Relaxed point defects in ScSeCl (Pmmn)

Each is one defect in a periodic cell, named by the atoms that it adds and removes. Nearby atoms may have rearranged, and its site needn't be the most stable one. Unless it was free, the lattice is the bulk crystal's, which may come from another functional.

One Cl vacancy (Cl31Sc32Se32, charge +1), relaxed in r2SCAN+rVV10:
95
Lattice="0 0 -14.7968 14.9662 0 0 7.4831 -10.6975 -7.3984" pbc="T T T"
Cl 12.167 -9.361 -17.49
Cl 15.902 -9.362 -17.538
Cl 19.637 -9.362 -17.49
Cl 4.676 -4.019 -17.53
Cl 8.419 -4.047 -17.536
Cl 12.163 -4.02 -17.53
Cl 15.901 -4.019 -17.534
Sc 2.801 -4.005 -15.867
Sc 6.55 -4.009 -15.87
Sc 10.288 -4.009 -15.872
Sc 14.036 -4.005 -15.864
Sc 14.08 -9.358 -15.841
Sc 17.724 -9.358 -15.841
Se 6.54 -6.716 -15.674
Se 10.297 -6.716 -15.673
Se 2.811 -1.334 -15.657
Se 6.547 -1.337 -15.654
Se 10.291 -1.337 -15.655
Se 14.026 -1.334 -15.656
Sc 10.524 -9.358 -15.649
Sc 21.278 -9.358 -15.646
Se 14.034 -6.682 -15.645
Se 17.768 -6.681 -15.642
Se 8.418 -9.36 -14.034
Se 15.902 -9.363 -13.879
Se 4.683 -4.006 -13.916
Se 8.419 -4.022 -13.921
Se 12.155 -4.006 -13.915
Se 15.902 -4.007 -13.911
Se 12.263 -9.362 -13.797
Se 19.539 -9.362 -13.796
Sc 8.417 -6.677 -13.723
Sc 15.9 -6.668 -13.699
Sc 4.661 -6.641 -13.686
Sc 12.177 -6.641 -13.687
Sc 0.936 -1.335 -13.718
Sc 4.678 -1.327 -13.703
Sc 8.419 -1.338 -13.707
Sc 12.158 -1.327 -13.703
Cl 6.558 -6.703 -12.047
Cl 10.28 -6.705 -12.048
Cl 14.034 -6.671 -12.019
Cl 17.768 -6.672 -12.021
Cl 2.799 -1.317 -12.036
Cl 6.55 -1.337 -12.038
Cl 10.287 -1.336 -12.037
Cl 14.038 -1.317 -12.037
Cl 8.42 -9.362 -10.138
Cl 12.16 -9.361 -10.128
Cl 15.902 -9.361 -10.136
Cl 19.645 -9.361 -10.128
Cl 4.68 -4.003 -10.134
Cl 8.418 -4.009 -10.136
Cl 12.159 -4.003 -10.133
Cl 15.902 -3.979 -10.137
Sc 6.552 -9.357 -8.467
Sc 10.287 -9.357 -8.467
Sc 14.034 -9.355 -8.468
Sc 17.77 -9.356 -8.469
Sc 2.807 -4.01 -8.474
Sc 6.553 -4.016 -8.467
Sc 10.285 -4.015 -8.469
Sc 14.032 -4.01 -8.472
Se 6.542 -6.683 -8.26
Se 10.295 -6.682 -8.259
Se 14.029 -6.676 -8.257
Se 17.775 -6.676 -8.257
Se 2.815 -1.301 -8.274
Se 14.023 -1.3 -8.274
Se 6.551 -1.336 -8.246
Se 10.285 -1.335 -8.246
Se 8.419 -9.362 -6.514
Se 12.163 -9.363 -6.519
Se 15.902 -9.364 -6.519
Se 19.641 -9.363 -6.52
Se 4.671 -4.024 -6.519
Se 8.418 -4.022 -6.514
Se 12.166 -4.023 -6.518
Se 15.903 -4.007 -6.524
Sc 8.418 -6.69 -6.323
Sc 12.162 -6.699 -6.304
Sc 15.902 -6.689 -6.31
Sc 19.642 -6.699 -6.304
Sc 4.693 -1.387 -6.289
Sc 8.418 -1.357 -6.302
Sc 12.144 -1.387 -6.29
Sc 15.901 -1.348 -6.324
Cl 6.556 -6.7 -4.639
Cl 10.281 -6.701 -4.64
Cl 14.034 -6.681 -4.64
Cl 17.77 -6.682 -4.64
Cl 2.797 -1.316 -4.649
Cl 6.55 -1.347 -4.623
Cl 10.286 -1.347 -4.624
Cl 14.04 -1.316 -4.649

One Cl vacancy (Cl15Sc16Se16, charge +1), relaxed in HSE06:
47
Lattice="0 -10.6975 0 7.4831 -5.3488 -7.3984 7.4831 -5.3488 7.3984" pbc="T T T"
Sc 8.418 -12.045 -6.319
Sc 8.417 -6.669 -6.315
Cl 6.562 -12.1 -4.636
Cl 10.274 -12.1 -4.637
Cl 6.558 -6.657 -4.634
Cl 4.671 -9.34 -2.772
Cl 8.419 -9.336 -2.776
Cl 12.166 -14.691 -2.741
Cl 4.672 -3.995 -2.74
Sc 2.794 -9.365 -1.122
Sc 6.541 -9.368 -1.13
Sc 10.297 -9.367 -1.13
Sc 2.757 -4.015 -1.106
Se 10.299 -17.356 -0.865
Sc 6.304 -14.715 -0.909
Sc 10.538 -14.715 -0.907
Se 6.539 -12.061 -0.869
Se 10.296 -12.061 -0.867
Se 6.538 -6.657 -0.866
Se 14.029 -17.382 -0.837
Se 2.807 -12.033 -0.835
Se 14.029 -12.032 -0.835
Se 2.806 -6.683 -0.838
Se 8.419 -14.712 0.666
Se 0.937 -9.365 0.826
Se 4.688 -9.367 0.81
Se 8.42 -9.367 0.791
Se 12.15 -9.366 0.81
Se 0.937 -4.017 0.832
Se 12.268 -14.715 0.938
Se 4.569 -4.018 0.937
Sc 12.177 -17.424 1.106
Sc 4.661 -11.997 1.104
Sc 8.417 -12.027 1.063
Sc 12.176 -11.998 1.105
Sc 4.659 -6.729 1.104
Sc 8.418 -6.691 1.061
Cl 10.277 -17.388 2.728
Cl 6.559 -12.081 2.727
Cl 10.276 -12.078 2.727
Cl 6.558 -6.692 2.727
Cl 2.796 -12.002 2.763
Cl 8.42 -14.69 4.617
Cl 8.418 -9.337 4.617
Cl 4.686 -3.99 4.628
Sc 6.562 -14.714 6.277
Sc 6.595 -9.364 6.294

One Cl vacancy (Cl15Sc16Se16, atomic moments summing to 0.7 μB), loosely relaxed in HSE06:
47
Lattice="0 -10.6975 0 7.4831 -5.3488 -7.3984 7.4831 -5.3488 7.3984" pbc="T T T"
Sc 8.385 -12.044 -6.327
Sc 8.383 -6.666 -6.323
Cl 6.553 -12.125 -4.67
Cl 6.549 -6.626 -4.665
Cl 12.19 -14.692 -2.697
Cl 4.683 -9.338 -2.748
Cl 8.44 -9.338 -2.743
Cl 12.171 -9.339 -2.728
Cl 4.687 -3.995 -2.717
Sc 2.793 -9.367 -1.115
Sc 6.578 -9.368 -1.122
Sc 2.765 -4.017 -1.094
Sc 10.337 -9.365 -1.031
Se 10.242 -17.352 -0.935
Se 14.04 -17.377 -0.884
Sc 6.331 -14.716 -0.889
Se 6.518 -12.068 -0.881
Se 10.239 -12.068 -0.932
Se 14.043 -12.037 -0.884
Se 6.517 -6.656 -0.877
Sc 10.572 -14.713 -0.83
Se 2.805 -12.036 -0.837
Se 2.806 -6.687 -0.841
Se 8.401 -14.711 0.741
Se 0.967 -9.36 0.841
Se 4.697 -9.362 0.808
Se 8.413 -9.363 0.838
Se 12.195 -9.365 0.872
Se 0.978 -4.011 0.868
Se 4.584 -4.014 0.946
Sc 12.129 -17.394 1.008
Se 12.363 -14.716 1.024
Sc 8.426 -12.022 1.028
Sc 12.131 -12.03 1.006
Sc 8.429 -6.694 1.027
Sc 4.659 -11.994 1.097
Sc 4.657 -6.726 1.097
Cl 10.269 -17.382 2.702
Cl 6.556 -12.073 2.71
Cl 10.266 -12.078 2.696
Cl 2.79 -11.999 2.744
Cl 2.787 -6.757 2.743
Cl 6.557 -6.696 2.708
Cl 8.408 -14.688 4.642
Cl 8.431 -9.337 4.635
Sc 6.546 -14.713 6.334
Sc 6.6 -9.363 6.34
